Relaxed surfaces of ScTi2Si6 (Cmcm)

Miller indices refer to the conventional cell with roughly a = 10.8 Å, b = 13.8 Å, c = 3.6 Å. A slab's termination, or an adsorbate's site, needn't be the most stable one. Unless it was free, the lattice is the bulk crystal's, which may come from another functional.

A (010) slab with OH added as an adsorbate (HOSc8Si48Ti16), relaxed in HSE06+D4 with the first 48 atoms held:
74
Lattice="7.1746 0 0 0 10.8203 0 0 0 27.2177" pbc="T T F"
Si 2.69 3.458 6.412
Si 6.278 3.458 6.412
Si 2.69 7.362 6.412
Si 6.278 7.362 6.412
Si 2.69 0 6.533
Si 6.278 0 6.533
Sc 0.897 5.41 6.68
Sc 4.484 5.41 6.68
Ti 0.897 1.752 6.933
Ti 4.484 1.752 6.933
Ti 0.897 9.068 6.933
Ti 4.484 9.068 6.933
Si 0.897 0 8.916
Si 4.484 0 8.916
Si 2.69 1.826 8.902
Si 6.278 1.826 8.902
Si 0.897 3.614 8.867
Si 4.484 3.614 8.867
Si 2.69 5.41 8.851
Si 6.278 5.41 8.851
Si 0.897 7.207 8.867
Si 4.484 7.207 8.867
Si 2.69 8.994 8.902
Si 6.278 8.994 8.902
Ti 2.69 3.673 10.905
Ti 6.278 3.673 10.905
Ti 2.69 7.147 10.905
Ti 6.278 7.147 10.905
Sc 2.69 0 11.003
Sc 6.278 0 11.003
Si 0.897 1.948 11.584
Si 4.484 1.948 11.584
Si 0.897 5.41 11.568
Si 4.484 5.41 11.568
Si 0.897 8.873 11.584
Si 4.484 8.873 11.584
Si 2.69 1.948 13.134
Si 6.278 1.948 13.134
Si 2.69 8.873 13.134
Si 6.278 8.873 13.134
Si 2.69 5.41 13.15
Si 6.278 5.41 13.15
Sc 0.897 0 13.714
Sc 4.484 0 13.714
Ti 0.897 3.673 13.812
Ti 4.484 3.673 13.812
Ti 0.897 7.147 13.812
Ti 4.484 7.147 13.812
Si 6.281 0 15.742
Si 0.905 1.826 15.784
Si 4.496 1.827 15.773
Si 2.694 3.608 15.827
Si 6.288 3.614 15.82
Si 0.896 5.407 15.831
Si 4.488 5.403 15.83
Si 2.694 7.212 15.806
Si 6.273 7.203 15.809
Si 0.889 8.988 15.762
Si 4.481 8.99 15.758
Si 2.69 10.819 15.755
Ti 6.245 1.764 17.707
Ti 2.676 9.072 17.711
Ti 6.245 9.073 17.709
Ti 2.674 1.751 17.769
Sc 2.661 5.442 17.945
Sc 6.304 5.413 17.997
Si 0.849 0.013 18.065
Si 4.447 0.018 18.098
Si 4.468 3.503 18.124
Si 0.872 7.394 18.21
Si 4.475 7.363 18.216
Si 0.911 3.36 18.628
O 1.787 2.431 19.831
H 2.441 2.938 20.321
